Relaxed structures: Pca21 HfO2(210) on Pna21 ZnGeN2(010)

1 cell of HfO2(210) on 2 of ZnGeN2(010), with [001] along [001]; the film is strained by +2.9% and −3.8% in the plane and +0.8% along its normal. The learned potential PET-MAD placed the film on the substrate, for up to three pairs of terminations. DFT then relaxed up to 6 Å on each side of the interface, with the rest of the substrate held and the rest of the film rigid, and the same atoms of each slab alone.

The interface (24 Ge, 32 Hf, 48 N, 64 O and 24 Zn atoms), relaxed in r2SCAN+rVV10:
192
Lattice="5.1819 0 0 0 10.8784 0 0 0 50.4" pbc="T T F"
N 0.705 3.039 6.52
N 0.705 8.478 6.52
Zn 5.066 4.74 6.839
N 3.161 4.91 6.773
Zn 5.066 10.179 6.839
N 3.161 10.349 6.773
Ge 2.374 3.295 6.929
Ge 2.374 8.735 6.929
N 3.169 2.18 8.144
N 3.169 7.619 8.144
Ge 2.58 0.425 8.249
Zn 5.179 2.222 8.2
Ge 2.58 5.865 8.249
Zn 5.179 7.662 8.2
N 0.723 0.347 8.355
N 0.723 5.786 8.355
N 3.314 5.092 9.778
N 3.314 10.531 9.778
Zn 2.585 3.19 9.906
Ge 5.177 5.018 9.885
Zn 2.585 8.63 9.906
Ge 5.177 10.457 9.885
N 0.551 3.241 9.958
N 0.551 8.68 9.958
N 0.561 0.53 11.377
N 0.561 5.97 11.377
Zn 2.595 0.453 11.481
Ge 0 2.301 11.473
Zn 2.595 5.892 11.481
Ge 0 7.741 11.473
N 3.322 2.36 11.569
N 3.322 7.799 11.569
N 0.731 3.08 12.986
N 0.731 8.519 12.986
Ge 2.591 3.138 13.082
Zn 0.004 4.986 13.074
Ge 2.591 8.577 13.082
Zn 0.004 10.426 13.074
N 3.152 4.909 13.178
N 3.152 10.348 13.178
N 3.152 2.189 14.587
N 3.152 7.628 14.587
Ge 2.591 0.418 14.683
Zn 0.004 2.267 14.691
Ge 2.591 5.857 14.683
Zn 0.004 7.706 14.691
N 0.731 0.36 14.779
N 0.731 5.799 14.779
N 3.322 5.079 16.196
N 3.322 10.518 16.196
Zn 2.595 3.172 16.284
Ge 0 5.021 16.292
Zn 2.595 8.612 16.284
Ge 0 10.46 16.292
N 0.561 3.25 16.388
N 0.561 8.689 16.388
N 0.561 0.53 17.797
N 0.561 5.97 17.797
Zn 2.595 0.453 17.9
Ge 0 2.301 17.893
Zn 2.595 5.892 17.9
Ge 0 7.741 17.893
N 3.322 2.36 17.988
N 3.322 7.799 17.988
N 0.731 3.08 19.406
N 0.731 8.519 19.406
Zn 0.005 10.409 19.444
Ge 2.593 3.151 19.518
Zn 5.179 4.981 19.501
Ge 2.588 8.565 19.503
N 3.169 10.332 19.541
N 3.143 4.923 19.643
Ge 2.607 0.444 20.999
N 3.153 2.227 21.043
N 3.138 7.624 21.02
N 0.754 0.359 21.081
Zn 0.023 2.279 21.127
Zn 5.171 7.674 21.084
N 0.701 5.778 21.219
Ge 2.562 5.858 21.157
N 3.375 10.496 22.467
Ge 0.044 10.426 22.588
Zn 2.605 8.648 22.717
Ge 5.145 5.037 22.751
N 3.269 5.177 22.76
N 0.579 8.653 22.758
N 0.555 3.27 22.858
Zn 2.609 3.258 22.909
Zn 2.58 0.713 23.851
N 0.695 0.47 23.994
Ge 0.035 2.119 24.267
N 0.48 5.987 24.256
Ge 5.107 7.824 24.285
Zn 2.49 6.356 24.428
N 3.422 2.275 24.573
N 3.329 8.181 24.553
O 0.964 2.818 25.686
O 0.811 8.523 25.707
Hf 0.302 4.673 26.207
Hf 2.64 9.551 26.226
O 1.724 6.146 26.532
O 1.522 0.349 26.572
O 4.018 0.294 26.657
Hf 2.837 1.948 26.727
O 4.271 6.188 26.72
O 3.661 3.826 26.928
Hf 0.407 7.513 27.505
O 3.801 8.628 27.485
O 1.06 4.35 28.084
Hf 2.965 5.408 28.123
O 1.393 9.26 28.15
Hf 0.317 0.249 28.252
O 1.69 1.84 28.64
O 4.282 1.87 28.826
O 1.713 6.872 29.043
O 4.318 6.933 29.151
O 3.788 10.392 29.368
Hf 3.021 8.563 29.462
Hf 0.388 3.258 29.682
O 3.685 4.343 29.686
O 1.128 0.041 30.355
Hf 2.976 1.13 30.381
O 1.132 4.896 30.78
Hf 0.41 6.742 30.801
O 1.697 8.412 31.083
O 4.287 8.476 31.201
O 1.699 2.586 31.259
O 4.305 2.664 31.396
Hf 2.987 4.281 31.706
O 3.731 6.137 31.677
O 3.698 0.095 32.02
Hf 0.407 9.911 32.012
O 1.107 6.69 32.773
Hf 2.998 7.75 32.781
O 1.137 0.644 33.116
Hf 0.396 2.5 33.087
O 1.713 4.12 33.398
O 4.287 4.197 33.536
O 1.699 9.186 33.594
O 4.305 9.263 33.731
Hf 2.987 0.002 34.042
O 3.731 1.858 34.012
Hf 0.407 5.632 34.347
O 3.698 6.694 34.355
O 1.107 2.411 35.109
Hf 2.998 3.471 35.116
Hf 0.396 9.1 35.422
O 1.137 7.243 35.451
O 1.713 10.72 35.733
O 1.699 4.907 35.929
O 4.287 10.797 35.872
O 4.305 4.984 36.066
O 3.731 8.457 36.347
Hf 2.987 6.601 36.377
Hf 0.407 1.353 36.682
O 3.698 2.415 36.691
O 1.107 9.01 37.444
Hf 2.998 10.07 37.452
O 1.137 2.964 37.786
Hf 0.396 4.821 37.757
O 1.713 6.441 38.069
O 4.287 6.518 38.207
O 1.699 0.628 38.265
O 4.305 0.705 38.401
Hf 2.999 2.351 38.723
O 3.772 4.182 38.735
Hf 0.317 8.016 39.014
O 3.642 9.081 39.066
Hf 2.94 5.84 39.74
O 1.196 4.67 39.801
Hf 0.475 0.594 40.036
O 1.105 9.592 40.081
O 1.796 2.125 40.425
O 1.598 7.237 40.52
O 4.362 2.204 40.592
O 4.162 7.37 40.709
Hf 2.731 8.882 41.208
O 4.096 10.627 41.298
O 3.966 4.981 41.385
Hf 0.535 3.617 41.474
O 1.49 0.233 42.086
Hf 3.154 1.534 42.287
Hf 0.06 6.955 42.414
O 1.355 5.359 42.476
O 1.311 8.489 42.801
O 1.86 2.95 42.901
O 3.921 8.584 42.885
O 4.396 3.099 43.03
Hf 5.156 10.127 43
Hf 3.131 4.641 43.167
O 3.967 0.545 43.822
O 4.207 6.087 43.895

The strained slab of Pca21 HfO2(210) alone (32 Hf and 64 O atoms), relaxed in r2SCAN+rVV10:
96
Lattice="5.1819 0 0 0 10.8784 0 0 0 32" pbc="T T F"
O 1.637 3.007 6.841
O 1.377 8.546 6.919
Hf 0.544 4.447 7.545
O 1.808 5.983 7.698
Hf 2.558 9.851 7.735
O 4.451 6.139 7.833
O 1.322 0.512 7.861
O 3.896 0.606 7.952
Hf 2.646 2.144 8.335
O 3.961 3.725 8.268
Hf 0.564 7.55 8.443
O 4.069 8.85 8.653
O 1.375 4.099 9.339
Hf 3.128 5.466 9.253
O 1.496 9.34 9.439
Hf 0.139 0.203 9.531
O 1.571 1.716 10.042
O 1.779 6.878 10.129
O 4.188 1.857 10.221
O 4.393 6.958 10.305
Hf 3.068 8.49 10.688
O 3.68 10.377 10.65
O 3.778 4.418 10.936
Hf 0.35 3.252 10.989
O 1.037 0.01 11.677
Hf 2.909 1.081 11.718
O 1.171 4.91 12.002
Hf 0.406 6.738 12.006
O 1.714 8.361 12.299
O 1.693 2.58 12.531
O 4.281 8.47 12.474
O 4.299 2.657 12.668
O 3.725 6.13 12.949
Hf 2.981 4.274 12.979
O 3.692 0.088 13.292
Hf 0.401 9.904 13.284
O 1.102 6.684 14.046
Hf 2.992 7.743 14.053
O 1.131 0.638 14.388
Hf 0.39 2.494 14.359
O 1.707 4.114 14.671
O 4.281 4.191 14.809
O 1.693 9.179 14.866
O 4.299 9.257 15.003
O 3.725 1.852 15.284
Hf 2.981 10.874 15.314
Hf 0.401 5.625 15.619
O 3.692 6.688 15.627
O 1.102 2.405 16.381
Hf 2.992 3.464 16.389
O 1.131 7.237 16.723
Hf 0.39 9.093 16.694
O 1.707 10.713 17.006
O 4.281 10.79 17.144
O 1.693 4.9 17.202
O 4.299 4.978 17.338
Hf 2.981 6.595 17.649
O 3.725 8.451 17.62
Hf 0.401 1.346 17.954
O 3.692 2.409 17.963
O 1.102 9.004 18.716
Hf 2.992 10.064 18.724
Hf 0.39 4.814 19.029
O 1.131 2.958 19.058
O 1.707 6.434 19.341
O 1.693 0.621 19.537
O 4.281 6.511 19.479
O 4.299 0.699 19.674
Hf 2.994 2.344 19.995
O 3.766 4.176 20.007
Hf 0.311 8.01 20.287
O 3.636 9.075 20.338
Hf 2.934 5.834 21.012
O 1.191 4.663 21.074
Hf 0.469 0.587 21.308
O 1.099 9.585 21.353
O 1.79 2.118 21.697
O 1.592 7.231 21.793
O 4.356 2.197 21.864
O 4.156 7.364 21.981
Hf 2.725 8.876 22.48
O 4.09 10.621 22.571
Hf 0.529 3.611 22.747
O 3.96 4.974 22.657
O 1.484 0.227 23.359
Hf 3.148 1.528 23.56
O 1.349 5.353 23.749
Hf 0.054 6.949 23.686
O 1.305 8.482 24.074
O 1.854 2.943 24.174
O 3.915 8.578 24.157
O 4.39 3.093 24.302
Hf 5.15 10.121 24.272
Hf 3.125 4.635 24.439
O 3.961 0.539 25.095
O 4.202 6.08 25.167

The interface (24 Ge, 32 Hf, 48 N, 64 O and 24 Zn atoms), relaxed in r2SCAN+rVV10:
192
Lattice="5.1819 0 0 0 10.8784 0 0 0 51.2" pbc="T T F"
N 3.163 2.27 6.8
N 3.163 7.709 6.8
N 0.75 0.405 7.082
Zn 5.032 2.155 7.105
N 0.75 5.844 7.082
Zn 5.032 7.594 7.105
Ge 2.498 0.713 7.245
Ge 2.498 6.152 7.245
Zn 2.579 3.211 8.495
N 3.332 5.062 8.453
Zn 2.579 8.65 8.495
N 3.332 10.502 8.453
Ge 0.012 5.018 8.55
Ge 0.012 10.457 8.55
N 0.553 3.254 8.656
N 0.553 8.693 8.656
N 0.553 0.531 10.075
N 0.553 5.97 10.075
Zn 2.589 0.462 10.214
Ge 5.174 2.307 10.174
Zn 2.589 5.901 10.214
Ge 5.174 7.746 10.174
N 3.313 2.367 10.253
N 3.313 7.807 10.253
N 0.731 3.08 11.679
N 0.731 8.519 11.679
Ge 2.591 3.138 11.774
Zn 0.004 4.986 11.767
Ge 2.591 8.577 11.774
Zn 0.004 10.426 11.767
N 3.152 4.909 11.87
N 3.152 10.348 11.87
N 3.152 2.189 13.279
N 3.152 7.628 13.279
Ge 2.591 0.418 13.376
Zn 0.004 2.267 13.383
Ge 2.591 5.857 13.376
Zn 0.004 7.706 13.383
N 0.731 0.36 13.471
N 0.731 5.799 13.471
N 3.322 5.079 14.889
N 3.322 10.518 14.889
Zn 2.595 3.172 14.976
Ge 0 5.021 14.984
Zn 2.595 8.612 14.976
Ge 0 10.46 14.984
N 0.561 3.25 15.08
N 0.561 8.689 15.08
N 0.561 0.53 16.489
N 0.561 5.97 16.489
Zn 2.595 0.453 16.593
Ge 0 2.301 16.585
Zn 2.595 5.892 16.593
Ge 0 7.741 16.585
N 3.322 2.36 16.681
N 3.322 7.799 16.681
N 0.731 3.08 18.099
N 0.731 8.519 18.099
Ge 2.591 3.138 18.194
Zn 0.004 4.986 18.186
Ge 2.591 8.577 18.194
Zn 0.004 10.426 18.186
N 3.152 4.909 18.29
N 3.152 10.348 18.29
N 3.152 2.189 19.699
N 3.152 7.628 19.699
Ge 2.582 0.421 19.793
Zn 0.005 2.263 19.799
Ge 2.605 5.857 19.797
Zn 5.18 7.697 19.782
N 0.722 0.362 19.896
N 0.747 5.797 19.87
N 3.352 5.088 21.311
N 3.292 10.527 21.313
Zn 2.641 3.177 21.412
Ge 0.031 5.002 21.365
Zn 2.552 8.616 21.389
Ge 5.153 10.451 21.392
N 0.602 3.233 21.487
N 0.515 8.678 21.466
N 0.622 5.988 22.847
N 0.513 0.487 22.941
Zn 2.556 0.507 23.014
Ge 0.076 2.283 23.026
Ge 5.128 7.729 22.98
N 3.402 2.384 23.125
Zn 2.656 5.907 23.065
N 3.263 7.819 23.113
Zn 0.111 4.797 24.321
N 0.893 3.047 24.511
N 0.582 8.51 24.476
Ge 2.395 8.64 24.544
Zn 4.84 10.243 24.461
Ge 2.709 3.28 24.589
N 3.401 5.008 24.749
N 2.886 10.419 24.729
O 3.198 2.218 26.014
O 2.699 7.595 26.057
Hf 2.127 0.5 26.569
Hf 3.874 6 26.701
O 0.759 9.876 27.038
O 2.757 4.471 27.24
O 3.27 9.851 27.185
O 0.146 4.589 27.253
O 0.328 1.346 27.433
Hf 4.25 2.937 27.683
O 0.099 7.23 27.805
Hf 1.909 8.406 27.843
O 2.953 1.059 28.466
Hf 4.63 10.536 28.507
O 2.824 6.639 28.596
Hf 1.665 4.858 28.887
O 0.511 3.18 29.447
O 3.113 3.339 29.359
O 0.661 8.987 29.542
O 3.202 9.078 29.505
Hf 4.489 7.436 29.839
O 5.132 5.56 29.89
O 0.097 0.667 30.183
Hf 1.891 1.774 30.198
O 2.503 5.054 30.907
Hf 4.423 3.965 30.984
O 2.657 0.163 31.24
Hf 1.904 9.175 31.271
O 3.201 7.536 31.559
O 0.591 7.479 31.715
O 3.185 2.491 31.772
O 0.609 2.413 31.909
Hf 4.473 0.796 32.22
O 0.035 9.818 32.19
O 0.002 4.982 32.533
Hf 1.893 6.045 32.525
Hf 4.484 8.206 33.294
O 2.594 9.265 33.287
Hf 1.882 2.577 33.6
O 2.623 4.433 33.629
O 3.199 0.956 33.911
O 0.591 0.88 34.05
O 3.185 6.769 34.107
O 0.609 6.692 34.244
O 0.035 3.219 34.525
Hf 4.473 5.075 34.555
O 0.002 9.261 34.868
Hf 1.893 10.324 34.86
Hf 4.484 1.606 35.63
O 2.594 2.666 35.622
Hf 1.882 6.856 35.935
O 2.623 8.712 35.964
O 3.199 5.235 36.247
O 3.185 0.17 36.443
O 0.591 5.159 36.385
O 0.609 0.093 36.579
O 0.035 7.498 36.861
Hf 4.473 9.354 36.89
O 0.002 2.662 37.204
Hf 1.893 3.724 37.195
Hf 4.484 5.885 37.965
O 2.594 6.945 37.957
Hf 1.882 0.256 38.27
O 2.623 2.112 38.299
O 3.199 9.514 38.582
O 0.591 9.437 38.72
O 3.185 4.449 38.778
O 0.609 4.372 38.915
O 0.075 0.894 39.248
Hf 4.485 2.726 39.236
Hf 1.803 7.939 39.528
O 5.128 6.874 39.579
O 2.682 0.407 40.315
Hf 4.426 10.115 40.253
Hf 1.961 4.483 40.549
O 2.591 6.363 40.594
O 3.282 2.952 40.938
O 3.084 8.718 41.034
O 0.666 2.873 41.105
O 0.466 8.585 41.222
Hf 4.217 7.073 41.721
O 0.4 5.328 41.812
O 0.27 0.096 41.898
Hf 2.021 1.46 41.988
O 2.976 4.844 42.6
Hf 4.64 3.542 42.801
Hf 1.546 9 42.927
O 2.841 10.596 42.99
O 2.797 7.466 43.315
O 3.346 2.127 43.415
O 0.225 7.371 43.398
O 0.7 1.978 43.543
Hf 1.46 5.828 43.513
Hf 4.617 0.435 43.68
O 0.271 4.531 44.336
O 0.511 9.868 44.408
